Relaxed point defects in MgAl2S4 (Fd-3m)

Each is one defect in a periodic cell, named by the atoms that it adds and removes. Nearby atoms may have rearranged, and its site needn't be the most stable one. Unless it was free, the lattice is the bulk crystal's, which may come from another functional.

One S vacancy (Al16Mg8S31, charge -2), relaxed in r2SCAN:
55
Lattice="0 0 10.1833 0 -10.1833 0 10.1833 0 0" pbc="T T T"
Al 7.684 -7.671 0.005
Al 0.008 -5.145 0.04
Al 2.559 -2.52 0.039
S 7.558 -10.097 0.083
S 0.143 -2.681 0.122
S 2.417 -5.023 0.154
Mg 6.315 -3.852 1.323
Mg 1.901 -8.437 1.743
Al 4.753 -7.819 2.363
S 7.408 -7.794 2.386
S 2.41 -2.719 2.44
S 5.315 -0.111 2.361
Al 7.684 -10.176 2.509
S 0.037 -4.94 2.464
Al 0.027 -2.495 2.545
S 7.809 -2.43 2.647
S 10.154 -0.028 2.636
S 4.86 -5.267 2.65
Al 2.438 -5.247 2.67
Mg 8.826 -6.421 3.762
Mg 3.803 -1.287 3.801
Al 2.438 -7.51 4.932
S 4.861 -7.531 4.914
Al 0.007 -10.144 5.034
Al 5.067 -5.137 5.043
S 10.053 -2.402 4.975
S 7.752 -0.103 4.96
S 2.648 -5.094 5.086
Al 7.636 -2.537 5.071
S 2.416 -10.025 5.16
S 0.037 -7.721 5.242
S 7.506 -4.983 5.2
S 5.215 -2.684 5.196
Mg 6.314 -8.86 6.33
Mg 1.222 -3.758 6.424
S 0.144 -10.058 7.499
S 2.41 -7.741 7.462
S 5.218 -4.986 7.497
S 7.53 -2.677 7.506
Al 7.639 -5.112 7.646
Al 5.085 -2.57 7.613
Al 2.56 -10.142 7.664
Al 0.027 -7.636 7.687
S 4.983 -0.16 7.712
S 7.809 -7.536 7.75
S 10.055 -5.205 7.784
S 2.648 -2.394 7.787
Mg 3.804 -6.382 8.893
Mg 8.959 -1.284 8.896
S 4.983 -2.47 10.023
S 5.315 -7.821 10.07
S 7.753 -5.219 10.08
S 2.675 -0.064 10.12
S 10.154 -7.544 10.155
Al 5.096 -0.03 10.152

One S vacancy (Al16Mg8S31, charge +1, atomic moments summing to 0.3 μB), loosely relaxed in r2SCAN:
55
Lattice="0 0 10.1833 0 -10.1833 0 10.1833 0 0" pbc="T T T"
S 7.65 -10.045 0.136
S 0.139 -2.529 0.137
S 5.281 -7.763 0.153
S 2.427 -4.902 0.159
Mg 0.416 -9.775 0.407
Mg 6.337 -3.851 1.279
S 5.281 -10.028 2.419
S 7.679 -7.737 2.445
S 0.159 -4.906 2.428
Al 5.409 -7.652 2.529
Al 2.532 -4.78 2.529
S 2.449 -2.509 2.451
S 4.885 -5.301 2.605
Al 10.167 -2.477 2.592
Al 7.708 -0.019 2.588
S 7.748 -2.435 2.664
S 10.1 -0.084 2.711
Mg 9.03 -6.308 3.875
Mg 3.876 -1.153 3.873
S 4.885 -7.575 4.881
S 2.61 -5.308 4.873
S 10.053 -2.425 5.004
S 7.761 -0.133 4.998
Al 5.064 -5.121 5.059
Al 7.609 -2.575 5.063
S 7.481 -5.009 5.173
S 5.173 -2.698 5.169
Al 10.18 -0.002 5.157
S 2.427 -10.023 5.28
S 0.159 -7.754 5.276
Al 2.532 -7.652 5.401
Mg 6.336 -8.902 6.331
Mg 1.283 -3.853 6.329
S 5.172 -5.013 7.482
S 7.462 -2.721 7.459
Al 7.609 -5.118 7.607
Al 5.063 -2.576 7.606
S 0.139 -10.044 7.652
S 2.449 -7.732 7.672
Al 10.166 -7.589 7.705
S 7.747 -7.517 7.746
S 2.661 -2.437 7.745
Al 2.593 -0.019 7.703
S 10.052 -5.177 7.757
S 5.004 -0.131 7.752
Mg 8.819 -1.369 8.811
Mg 3.876 -6.309 9.029
S 7.761 -5.183 10.049
S 10.099 -7.471 10.098
S 5.004 -2.43 10.051
S 2.72 -0.092 10.09
Al 7.708 -7.593 10.163
Al 10.181 -5.024 10.18
Al 2.593 -2.479 10.163
Al 5.16 -0.008 10.175

One Mg vacancy (Al16Mg7S32, charge -2), relaxed in r2SCAN:
55
Lattice="0 0 10.1833 0 -10.1833 0 10.1833 0 0" pbc="T T T"
Al 5.016 -10.179 0.004
Al 2.543 -2.47 0.002
S 7.501 -10.07 0.113
S 5.235 -7.755 0.111
S 2.433 -4.953 0.114
S 0.12 -2.689 0.11
Mg 6.37 -3.822 1.266
S 5.233 -10.071 2.427
S 7.502 -7.756 2.425
S 0.12 -4.955 2.425
S 2.435 -2.689 2.425
Al 7.715 -10.182 2.536
Al 5.02 -7.646 2.538
Al 2.546 -5.17 2.536
Al 0.009 -2.474 2.537
S 2.655 -7.535 2.647
S 10.08 -0.108 2.646
S 4.989 -5.202 2.669
S 7.749 -2.441 2.67
Mg 8.939 -6.392 3.788
Mg 3.794 -1.249 3.789
Al 2.548 -7.645 5.013
S 4.99 -7.513 4.98
S 2.679 -5.204 4.978
S 10.057 -2.441 4.98
S 7.752 -0.134 4.978
Al 0.01 0 5.011
Al 5.092 -5.096 5.086
Al 7.641 -2.547 5.087
S 2.432 -10.069 5.228
S 0.121 -7.756 5.226
S 7.522 -4.977 5.204
S 5.209 -2.665 5.206
Mg 6.369 -8.915 6.36
Mg 1.276 -3.822 6.36
S 0.119 -10.07 7.492
S 2.434 -7.755 7.492
S 5.208 -4.975 7.517
S 7.521 -2.661 7.518
Al 7.639 -5.093 7.634
Al 5.09 -2.543 7.638
Al 2.543 -10.179 7.708
Al 0.008 -7.645 7.708
S 7.749 -7.51 7.74
S 10.055 -5.202 7.74
S 2.674 -2.438 7.743
S 4.985 -0.127 7.745
Mg 3.794 -6.392 8.933
Mg 8.94 -1.248 8.933
S 7.751 -5.205 10.047
S 10.08 -7.535 10.073
S 4.985 -2.437 10.055
S 2.653 -0.105 10.073
Al 7.716 -7.647 10.182
Al 0.009 -5.17 10.182

One Mg vacancy (Al16Mg7S32, charge -1, atomic moments summing to 0.7 μB), loosely relaxed in r2SCAN:
55
Lattice="0 0 10.1833 0 -10.1833 0 10.1833 0 0" pbc="T T T"
Al 7.675 -7.651 0.005
Al 0.013 -5.127 0.003
S 7.498 -10.066 0.115
S 5.229 -7.756 0.112
S 2.429 -4.952 0.114
S 0.118 -2.68 0.112
Mg 6.365 -3.819 1.257
S 5.229 -10.069 2.425
S 7.513 -7.757 2.425
S 0.118 -4.964 2.424
S 2.432 -2.678 2.426
Al 7.678 -10.178 2.531
Al 5.068 -7.654 2.527
Al 2.539 -5.123 2.53
Al 0.016 -2.515 2.529
S 2.675 -7.509 2.669
S 4.982 -5.212 2.664
S 7.757 -2.438 2.665
S 10.063 -0.126 2.666
Mg 8.933 -6.386 3.794
Mg 3.796 -1.247 3.799
S 4.982 -7.518 4.969
S 2.677 -5.211 4.971
S 10.063 -2.438 4.971
S 7.756 -0.132 4.972
Al 0.013 -10.179 5.051
Al 2.538 -7.651 5.057
Al 5.093 -5.098 5.083
Al 7.644 -2.547 5.084
S 2.429 -10.066 5.23
S 0.119 -7.757 5.216
S 7.524 -4.98 5.203
S 5.214 -2.669 5.196
Mg 6.366 -8.925 6.362
Mg 1.287 -3.819 6.362
S 0.118 -10.068 7.499
S 2.432 -7.756 7.502
S 5.214 -4.987 7.512
S 7.532 -2.669 7.513
Al 7.644 -5.097 7.635
Al 5.095 -2.55 7.633
Al 0.017 -7.653 7.662
S 7.758 -7.517 7.744
S 10.063 -5.211 7.743
S 2.683 -2.437 7.745
S 4.982 -0.137 7.745
Al 2.548 -0.002 7.714
Mg 3.796 -6.383 8.933
Mg 8.929 -1.248 8.932
S 4.982 -2.437 10.046
S 10.062 -7.512 10.053
S 7.756 -5.21 10.051
S 2.647 -0.102 10.081
Al 2.547 -2.468 10.18
Al 5.014 -0.002 10.18

One interstitial S atom (Al16Mg8S33, charge -2), relaxed in r2SCAN:
57
Lattice="0 0 10.1833 0 -10.1833 0 10.1833 0 0" pbc="T T T"
Al 5.122 -0.181 0.044
S 10.157 -2.675 0.148
S 7.577 -0.003 0.19
Mg 1.225 -8.978 1.265
Mg 6.34 -3.972 1.375
S 4.601 -5.725 1.453
Al 5 -7.772 2.38
S 7.482 -7.8 2.406
Al 2.533 -5.122 2.397
S 0.054 -5.036 2.43
S 2.258 -2.684 2.394
S 5.214 -10.158 2.494
Al 10.129 -2.57 2.589
Al 7.645 -0.048 2.61
S 2.562 -7.636 2.688
S 7.827 -2.444 2.736
S 10.059 -0.113 2.724
S 5.074 -3.62 3.273
Mg 8.851 -6.402 3.85
Mg 3.915 -1.56 3.863
S 4.99 -7.37 4.829
S 2.649 -5.219 4.886
S 10.061 -2.425 5.049
S 7.776 -0.107 5.037
Al 2.579 -7.648 5.081
Al 0.052 -0.014 5.115
S 2.502 -10.104 5.218
S 0.137 -7.776 5.226
Al 5.049 -4.835 5.177
Al 7.593 -2.541 5.203
S 7.484 -4.959 5.273
S 5.226 -2.483 5.716
Mg 6.255 -8.873 6.315
Mg 1.288 -3.868 6.379
S 0.169 -10.063 7.521
S 2.485 -7.748 7.543
Al 0.04 -7.652 7.632
S 5.178 -5.048 7.624
Al 2.605 -0.012 7.645
S 7.766 -7.598 7.731
S 10.003 -5.26 7.719
Al 7.597 -5.162 7.652
S 7.582 -2.743 7.657
S 2.61 -2.437 7.812
S 4.992 -0.125 7.834
Al 5.131 -2.576 7.911
Mg 8.947 -1.258 8.884
Mg 3.869 -6.388 9.22
S 10.034 -7.581 10.045
S 7.713 -5.321 10.067
S 2.135 -4.958 10.133
S 2.634 -0.178 10.08
S 5.271 -8.121 10.157
Al 7.632 -7.782 10.162
Al 10.041 -5.109 10.168
Al 2.367 -2.569 10.18
S 4.916 -2.508 10.179

One interstitial S atom (Al16Mg8S33, charge -1, atomic moments summing to 0.6 μB), relaxed in r2SCAN:
57
Lattice="0 0 10.1833 0 -10.1833 0 10.1833 0 0" pbc="T T T"
S 5.209 -8.021 0.042
Al 5.085 -0.132 0.045
S 0.005 -2.685 0.133
S 7.532 -10.155 0.181
Mg 1.223 -8.98 1.245
Mg 6.432 -3.853 1.319
S 4.639 -5.604 1.662
S 7.468 -7.79 2.421
Al 2.432 -5.192 2.418
S 0.025 -5.029 2.429
S 2.284 -2.729 2.391
S 5.201 -10.16 2.494
Al 5.007 -7.762 2.451
Al 10.144 -2.555 2.57
Al 7.646 -0.025 2.606
S 2.565 -7.642 2.679
S 7.829 -2.411 2.733
S 10.067 -0.115 2.709
S 5.122 -3.81 3.289
Mg 3.869 -1.548 3.822
Mg 8.845 -6.408 3.863
S 4.984 -7.405 4.871
S 2.653 -5.236 4.898
S 10.075 -2.433 5.032
S 7.796 -0.103 5.032
Al 2.554 -7.661 5.086
Al 0.056 -0.012 5.108
S 2.493 -10.112 5.212
S 0.131 -7.777 5.226
Al 5.071 -4.964 5.242
Al 7.653 -2.53 5.208
S 7.507 -4.963 5.294
S 5.268 -2.483 5.578
Mg 6.284 -8.9 6.327
Mg 1.288 -3.876 6.374
S 0.157 -10.073 7.519
S 2.46 -7.76 7.526
Al 0.011 -7.663 7.635
S 5.183 -5.016 7.618
S 7.562 -2.72 7.643
Al 2.581 -0.019 7.64
S 10.017 -5.257 7.732
Al 7.623 -5.148 7.659
S 7.742 -7.585 7.75
S 2.642 -2.452 7.791
Al 5.118 -2.541 7.835
S 4.978 -0.12 7.827
Mg 8.933 -1.249 8.905
Mg 3.822 -6.395 9.104
S 10.019 -7.58 10.047
S 7.709 -5.308 10.065
S 2.632 -0.189 10.074
Al 7.613 -7.758 10.175
Al 10.052 -5.122 10.158
S 2.167 -5.001 10.167
Al 2.409 -2.591 10.175
S 4.923 -2.489 10.151

One interstitial Al atom (Al17Mg8S32, charge +3), loosely relaxed in r2SCAN:
57
Lattice="0 0 10.1833 0 -10.1833 0 10.1833 0 0" pbc="T T T"
Al 5.124 -10.138 0.035
S 5.209 -7.763 0.113
S 2.465 -4.959 0.144
S 7.519 -10.067 0.153
S 10.097 -2.688 0.155
Mg 1.264 -8.909 1.272
Al 4.012 -3.821 1.272
Mg 6.854 -3.814 1.269
S 5.207 -10.052 2.429
S 7.522 -7.744 2.393
S 10.095 -4.935 2.399
S 2.469 -2.672 2.404
Al 5.124 -7.678 2.505
Al 7.651 -10.107 2.596
S 2.678 -7.504 2.648
S 5.205 -5.131 2.578
Al 10.018 -2.479 2.611
Al 2.111 -5.288 2.732
S 10.093 -0.111 2.682
S 7.712 -2.309 2.78
Mg 8.846 -6.436 3.897
Mg 3.851 -1.219 3.868
S 4.993 -7.453 4.907
S 2.679 -5.187 4.946
S 10.094 -2.407 4.979
S 7.785 -0.08 5.011
Al 0.022 -10.159 5.114
Al 2.583 -7.654 5.11
Al 5.122 -5.052 5.132
S 2.454 -10.05 5.223
S 0.171 -7.745 5.205
S 7.516 -4.936 5.205
S 5.205 -2.659 5.221
Al 7.649 -2.494 5.166
Mg 6.325 -8.907 6.365
Mg 1.269 -3.815 6.363
S 0.17 -10.066 7.527
S 2.457 -7.762 7.507
S 5.206 -4.976 7.508
S 7.519 -2.696 7.53
Al 2.582 -10.161 7.618
Al 0.026 -7.651 7.62
Al 7.653 -5.138 7.566
Al 5.119 -2.584 7.597
S 7.786 -7.553 7.719
S 10.098 -5.22 7.755
S 2.675 -2.442 7.78
S 4.991 -0.181 7.819
Mg 8.847 -1.193 8.836
Mg 3.852 -6.41 8.864
S 7.721 -5.32 9.95
Al 2.116 -2.344 10.002
Al 7.654 -7.706 10.134
S 10.097 -7.516 10.051
Al 10.021 -5.145 10.124
S 5.198 -2.508 10.141
S 2.681 -0.131 10.081

One interstitial Al atom (Al17Mg8S32, charge +2, atomic moments summing to 0.4 μB), relaxed in r2SCAN:
57
Lattice="0 0 10.1833 0 -10.1833 0 10.1833 0 0" pbc="T T T"
Al 5.097 -10.128 0.036
S 4.912 -2.569 0.022
S 7.501 -10.076 0.137
S 5.217 -7.732 0.125
S 0.006 -2.65 0.113
Mg 6.688 -3.748 1.203
Mg 1.251 -8.925 1.252
Al 3.688 -4.056 1.514
S 2.399 -2.387 2.319
S 5.233 -10.043 2.424
S 7.55 -7.764 2.398
S 10.149 -4.944 2.403
Al 5.162 -7.658 2.531
Al 7.659 -10.144 2.568
S 5.295 -5.167 2.624
Al 10.127 -2.472 2.563
S 2.703 -7.632 2.7
S 7.772 -2.351 2.721
S 10.07 -0.086 2.678
Al 2.072 -5.484 2.939
Mg 3.867 -1.204 3.848
Mg 8.855 -6.413 3.873
S 5.021 -7.486 4.942
S 10.088 -2.406 4.965
S 7.774 -0.101 4.99
Al 0.009 -10.163 5.104
S 2.706 -5.242 5.083
Al 5.163 -5.074 5.114
Al 7.656 -2.51 5.134
S 2.454 -10.062 5.231
S 0.168 -7.746 5.205
Al 2.608 -7.702 5.16
S 7.548 -4.941 5.225
S 5.219 -2.667 5.192
Mg 6.36 -8.93 6.385
Mg 1.25 -3.796 6.379
S 0.145 -10.051 7.508
S 2.457 -7.771 7.522
S 5.233 -4.967 7.499
S 7.504 -2.677 7.539
Al 2.58 -10.149 7.607
Al 0.01 -7.645 7.622
Al 7.661 -5.11 7.602
Al 5.098 -2.58 7.59
S 7.772 -7.535 7.741
S 10.072 -5.219 7.729
S 2.676 -2.369 7.696
S 5.017 -0.185 7.826
Mg 3.865 -6.385 8.847
Mg 8.869 -1.208 8.853
S 10.091 -7.509 10.048
S 7.776 -5.266 9.992
S 2.395 -4.853 10.029
Al 2.294 -2.345 9.986
S 2.679 -0.059 10.011
Al 10.128 -5.105 10.116
Al 7.658 -7.676 10.151

S in place of one Mg atom (Al16Mg7S33, charge +2), loosely relaxed in r2SCAN:
56
Lattice="0 0 10.1833 0 -10.1833 0 10.1833 0 0" pbc="T T T"
Al 5.303 -10.146 0.034
Al 2.512 -2.753 0.035
S 7.617 -10.067 0.111
S 5.242 -7.769 0.129
S 2.432 -5.067 0.11
S 0.136 -2.691 0.13
S 2.424 -10.049 0.161
S 1.287 -8.909 1.311
Mg 6.343 -3.796 1.257
S 5.242 -10.053 2.412
S 7.588 -7.775 2.402
S 0.14 -5.037 2.401
S 2.418 -2.692 2.413
Al 2.553 -5.079 2.541
Al 7.63 -0.006 2.543
Al 5.213 -7.628 2.554
Al 10.176 -2.659 2.556
S 2.779 -7.535 2.661
S 4.972 -5.218 2.664
S 7.765 -2.426 2.665
S 10.079 -0.231 2.67
Mg 8.896 -6.346 3.838
Mg 3.852 -1.303 3.767
S 4.975 -7.514 4.965
S 2.659 -5.224 4.955
S 10.06 -2.43 4.967
S 7.77 -0.113 4.958
S 2.434 -10.069 5.119
Al 2.556 -7.636 5.11
Al 5.087 -5.076 5.1
Al 7.623 -2.54 5.101
Al -0.001 -0.009 5.109
S 0.142 -7.777 5.15
S 7.499 -4.954 5.218
S 5.19 -2.644 5.236
Mg 6.344 -8.926 6.379
Mg 1.293 -3.795 6.379
Al 2.511 -10.144 7.431
S 0.134 -10.047 7.497
S 2.414 -7.768 7.496
Al 10.165 -7.616 7.533
S 5.186 -4.938 7.531
S 7.485 -2.638 7.531
Al 7.618 -5.07 7.634
S 7.751 -7.505 7.739
S 10.053 -5.201 7.738
Al 5.066 -2.517 7.659
S 4.878 -0.066 7.85
S 2.615 -2.328 7.851
Mg 3.856 -6.413 8.877
Mg 8.962 -1.307 8.876
S 10.053 -7.5 9.94
S 7.758 -5.21 10.059
S 4.879 -2.33 10.111
Al 7.635 -7.627 10.163
Al 10.175 -5.084 10.161

S in place of one Mg atom (Al16Mg7S33, charge +4), loosely relaxed in r2SCAN:
56
Lattice="0 0 10.1833 0 -10.1833 0 10.1833 0 0" pbc="T T T"
Al 5.25 -10.168 0.01
Al 7.499 -7.654 0.017
Al 0.02 -4.945 0.018
Al 2.533 -2.698 0.01
S 2.47 -10.107 0.071
S 7.568 -10.046 0.135
S 5.168 -7.777 0.133
S 0.068 -7.703 0.069
S 2.412 -5.017 0.135
S 0.142 -2.616 0.133
S 1.28 -8.917 1.262
Mg 6.369 -3.82 1.278
S 5.163 -10.046 2.402
S 7.565 -7.774 2.408
S 0.139 -5.012 2.408
S 2.412 -2.612 2.403
Al 7.49 -10.163 2.526
S 0.075 -10.103 2.468
S 2.463 -7.714 2.463
Al 5.238 -7.654 2.524
Al 2.528 -4.939 2.526
Al 0.019 -2.683 2.524
S 4.899 -5.281 2.627
S 7.827 -2.351 2.628
Mg 8.902 -6.351 3.831
Mg 3.834 -1.284 3.83
S 4.899 -7.551 4.898
S 2.627 -5.282 4.897
S 10.1 -2.349 4.898
S 7.831 -0.079 4.897
Al 5.089 -5.097 5.082
Al 7.645 -2.542 5.082
Al 0.019 -10.161 5.238
S 2.411 -10.044 5.163
S 0.139 -7.772 5.17
Al 2.528 -7.653 5.241
S 7.519 -4.972 5.209
S 5.213 -2.665 5.206
Mg 6.369 -8.9 6.358
Mg 1.265 -3.819 6.358
Al 2.534 -10.169 7.482
Al 0.021 -7.655 7.502
S 5.213 -4.973 7.513
S 7.522 -2.665 7.514
S 0.142 -10.048 7.565
S 2.414 -7.777 7.567
Al 7.645 -5.097 7.638
Al 5.092 -2.543 7.636
S 7.828 -7.551 7.827
S 10.099 -5.279 7.828
S 2.63 -2.36 7.82
S 4.91 -0.082 7.82
Mg 3.837 -6.351 8.896
Mg 8.899 -1.287 8.893
S 7.831 -5.281 10.101
S 4.909 -2.359 10.098

S in place of one Mg atom (Al16Mg7S33, charge -2), loosely relaxed in r2SCAN:
56
Lattice="0 0 10.1833 0 -10.1833 0 10.1833 0 0" pbc="T T T"
Al 2.591 -2.463 0.015
S 7.47 -10.049 0.132
S 5.23 -7.739 0.1
S 2.443 -4.928 0.103
S 0.135 -2.635 0.141
S 0.133 -8.889 1.273
Mg 6.365 -3.817 1.275
S 5.234 -10.084 2.444
S 7.454 -7.766 2.416
S 0.134 -4.995 2.407
S 2.447 -2.708 2.443
Al 5.052 -7.635 2.55
Al 2.587 -5.175 2.53
Al 0.014 -2.613 2.592
Al 7.668 -0.015 2.565
S 2.725 -7.53 2.655
S 5.006 -5.188 2.676
S 7.743 -2.471 2.693
S 10.039 -0.283 2.84
Mg 8.933 -6.436 3.747
Mg 3.8 -1.26 3.807
Al 2.587 -7.655 5.009
S 5.006 -7.508 4.995
S 2.693 -5.215 4.969
S 10.055 -2.49 5.036
S 7.745 -0.151 5.025
Al 5.105 -5.096 5.088
Al 7.635 -2.562 5.106
S 0.134 -7.778 5.188
S 7.529 -4.988 5.195
S 5.214 -2.669 5.213
Al 0.011 -0.046 5.167
S 2.444 -10.082 5.257
Mg 6.365 -8.911 6.364
Mg 1.334 -3.823 6.364
S 0.136 -10.043 7.547
S 2.446 -7.742 7.476
S 5.214 -4.97 7.514
S 7.53 -2.652 7.53
Al 0.012 -7.595 7.567
Al 7.634 -5.077 7.621
Al 5.103 -2.544 7.639
Al 2.591 -10.17 7.722
S 7.74 -7.49 7.71
S 10.054 -5.151 7.696
S 5.007 -0.133 7.733
S 2.689 -2.426 7.759
Mg 3.798 -6.376 8.922
Mg 8.927 -1.209 8.974
S 10.029 -7.343 9.899
S 7.742 -5.155 10.032
Al 0.01 -5.013 10.141
S 5.007 -2.451 10.051
S 2.737 -0.114 10.072
Al 7.658 -7.614 10.166
Al 5.059 -0.007 10.178

S in place of one Mg atom (Al16Mg7S33, charge +3, atomic moments summing to 0.7 μB), loosely relaxed in r2SCAN:
56
Lattice="0 0 10.1833 0 -10.1833 0 10.1833 0 0" pbc="T T T"
Al 5.349 -10.171 0.013
Al 2.537 -2.8 0.008
S 7.635 -10.054 0.12
S 5.23 -7.79 0.123
S 2.418 -5.082 0.12
S 0.159 -2.666 0.124
S 2.411 -10.008 0.239
Mg 6.341 -3.802 1.281
S 1.319 -8.898 1.387
S 5.236 -10.064 2.396
S 7.577 -7.763 2.408
S 0.128 -5.01 2.407
S 2.429 -2.667 2.393
Al 7.601 -10.162 2.541
Al 5.226 -7.662 2.527
Al 2.519 -5.022 2.535
Al 0.02 -2.651 2.535
S 2.637 -7.623 2.616
S 4.917 -5.271 2.636
S 7.805 -2.385 2.642
S 10.137 -0.117 2.671
Mg 8.899 -6.342 3.844
Mg 3.859 -1.302 3.778
S 4.929 -7.541 4.92
S 2.64 -5.253 4.927
S 10.081 -2.398 4.936
S 7.786 -0.1 4.943
S 2.427 -10.063 5.109
Al 5.083 -5.092 5.086
Al 7.635 -2.54 5.089
Al 0 -10.175 5.165
S 0.135 -7.771 5.18
Al 2.53 -7.644 5.175
S 7.497 -4.957 5.207
S 5.199 -2.658 5.22
Mg 6.341 -8.911 6.363
Mg 1.281 -3.803 6.363
Al 2.534 -10.171 7.385
S 0.155 -10.054 7.523
S 2.421 -7.789 7.526
Al -0.001 -7.633 7.545
S 5.192 -4.952 7.515
S 7.495 -2.649 7.518
Al 7.626 -5.081 7.63
Al 5.079 -2.533 7.646
S 7.77 -7.521 7.759
S 10.067 -5.219 7.758
S 2.621 -2.343 7.836
S 4.889 -0.073 7.839
Mg 3.862 -6.402 8.88
Mg 8.95 -1.311 8.874
S 10.033 -7.462 9.998
S 7.755 -5.206 10.064
S 4.892 -2.345 10.108
Al 7.602 -7.619 10.178
Al 10.164 -5.034 10.176

S in place of one Mg atom (Al16Mg7S33, charge +1, atomic moments summing to 0.7 μB), loosely relaxed in r2SCAN:
56
Lattice="0 0 10.1833 0 -10.1833 0 10.1833 0 0" pbc="T T T"
Al 5.207 -10.155 0.027
Al 2.52 -2.652 0.029
S 7.557 -10.068 0.109
S 5.251 -7.756 0.123
S 2.43 -5.003 0.101
S 0.125 -2.686 0.127
Mg 6.348 -3.809 1.253
S 1.605 -9.153 1.46
S 5.224 -10.05 2.421
S 7.565 -7.768 2.412
S 0.131 -5.005 2.407
S 2.411 -2.656 2.419
Al 5.2 -7.616 2.549
Al 2.547 -5.035 2.512
Al 7.61 -0.011 2.533
S 2.792 -7.49 2.617
Al 10.148 -2.623 2.558
S 4.971 -5.2 2.667
S 7.729 -2.441 2.677
S 10.01 -0.237 2.662
Mg 8.91 -6.356 3.83
Mg 3.84 -1.284 3.792
S 2.654 -5.224 4.935
S 4.971 -7.514 4.968
S 10.052 -2.437 4.981
S 7.751 -0.12 4.962
S 2.42 -10.057 5.144
Al 2.55 -7.635 5.103
Al 5.084 -5.083 5.097
Al 7.62 -2.545 5.103
Al 10.166 -0.013 5.093
S 0.137 -7.774 5.17
S 7.496 -4.96 5.212
S 5.184 -2.651 5.235
Mg 6.347 -8.917 6.375
Mg 1.286 -3.805 6.374
Al 2.497 -10.124 7.498
S 0.115 -10.045 7.501
S 2.412 -7.742 7.501
S 5.177 -4.942 7.519
S 7.485 -2.638 7.525
Al 10.156 -7.61 7.608
Al 7.615 -5.072 7.63
S 7.737 -7.498 7.728
S 10.044 -5.189 7.727
Al 5.066 -2.521 7.656
S 2.62 -2.34 7.818
S 4.896 -0.076 7.811
Mg 3.843 -6.394 8.905
Mg 8.942 -1.29 8.9
S 10.037 -7.482 9.993
S 7.741 -5.194 10.043
S 4.921 -2.376 10.088
Al 7.67 -7.623 10.157
Al 10.165 -5.11 10.153
S 2.623 -0.009 10.171

S in place of one Mg atom (Al16Mg7S33, charge -1, atomic moments summing to 0.6 μB), loosely relaxed in r2SCAN:
56
Lattice="0 0 10.1833 0 -10.1833 0 10.1833 0 0" pbc="T T T"
Al 5.069 -10.171 0.014
Al 2.566 -2.483 0.023
S 7.485 -10.049 0.133
S 5.217 -7.734 0.116
S 2.439 -4.935 0.115
S 0.124 -2.651 0.142
S 0.376 -9.057 1.094
Mg 6.361 -3.82 1.265
S 5.221 -10.067 2.45
S 7.534 -7.781 2.4
S 0.133 -5.01 2.419
S 2.432 -2.706 2.444
Al 2.594 -5.168 2.546
Al 5.069 -7.623 2.561
Al 10.182 -2.634 2.578
Al 7.618 -0.041 2.569
S 2.733 -7.52 2.665
S 5.018 -5.192 2.683
S 7.738 -2.472 2.691
S 10.041 -0.275 2.779
Mg 8.898 -6.384 3.798
Mg 3.793 -1.267 3.811
Al 2.594 -7.64 5.016
S 5.018 -7.501 4.992
S 2.691 -5.204 4.981
S 10.055 -2.46 5.012
S 7.759 -0.136 4.996
Al 5.099 -5.082 5.102
Al 7.63 -2.548 5.116
Al 0.022 -0.018 5.149
S 2.439 -10.07 5.249
S 0.132 -7.766 5.17
S 7.521 -4.963 5.22
S 5.21 -2.653 5.228
Mg 6.361 -8.92 6.363
Mg 1.314 -3.815 6.372
S 0.124 -10.043 7.529
S 2.431 -7.741 7.478
Al 10.181 -7.61 7.541
S 5.21 -4.956 7.531
S 7.523 -2.64 7.544
Al 7.629 -5.067 7.635
Al 2.566 -10.163 7.701
S 7.736 -7.493 7.711
S 10.054 -5.176 7.728
Al 5.092 -2.53 7.654
S 2.674 -2.416 7.769
S 4.987 -0.113 7.76
Mg 3.791 -6.371 8.915
Mg 8.934 -1.216 8.966
S 10.037 -7.402 9.904
S 7.759 -5.188 10.048
Al 7.608 -7.615 10.141
S 4.987 -2.424 10.072
S 2.715 -0.103 10.082
Al 0.022 -5.028 10.17

Mg in place of one S atom (Al16Mg9S31, charge +4), loosely relaxed in r2SCAN:
56
Lattice="0 0 10.1833 0 -10.1833 0 10.1833 0 0" pbc="T T T"
Al 5.173 -10.174 0.006
Mg 0.367 -9.997 0.178
S 7.747 -10.004 0.176
S 5.338 -7.759 0.179
S 2.451 -4.897 0.17
S 0.154 -2.54 0.155
Mg 6.402 -3.829 1.283
S 5.339 -10.002 2.423
Mg 0.199 -7.774 2.398
S 0.26 -5.136 2.411
S 2.439 -2.508 2.446
S 7.792 -7.688 2.492
Al 2.641 -4.757 2.538
Al 5.483 -7.63 2.551
S 4.948 -5.294 2.631
Al 0.043 -2.483 2.586
S 0.008 -0.03 2.643
Al 7.739 -0.029 2.596
S 7.842 -2.437 2.675
Mg 3.887 -1.145 3.851
Mg 8.924 -6.109 4.07
S 4.946 -7.549 4.887
S 2.661 -5.308 4.873
S 0.257 -7.768 5.046
S 10.105 -2.435 4.972
S 7.854 -0.104 4.988
Al 5.052 -5.069 5.109
Al 7.612 -2.52 5.087
S 5.176 -2.65 5.187
Al 0.061 -0.051 5.168
S 2.45 -10.011 5.282
S 7.416 -4.917 5.261
Al 2.639 -7.643 5.425
Mg 6.402 -8.896 6.351
Mg 1.361 -3.828 6.354
S 5.176 -4.99 7.528
S 7.471 -2.71 7.47
S 0.153 -10.029 7.638
Al 5.085 -2.549 7.628
S 2.442 -7.732 7.674
Al 0.044 -7.595 7.687
S 7.845 -7.504 7.742
S 10.104 -5.211 7.744
Al 7.612 -5.092 7.658
Al 2.658 -0.009 7.716
S 2.693 -2.403 7.776
S 5.054 -0.097 7.791
Mg 8.77 -1.384 8.798
Mg 3.889 -6.327 9.036
Al 7.738 -7.582 10.149
S 0.006 -7.534 10.143
S 7.855 -5.192 10.074
Al 0.062 -5.01 10.127
S 5.054 -2.39 10.081
S 2.739 -0.067 10.113
Al 2.658 -2.464 10.17
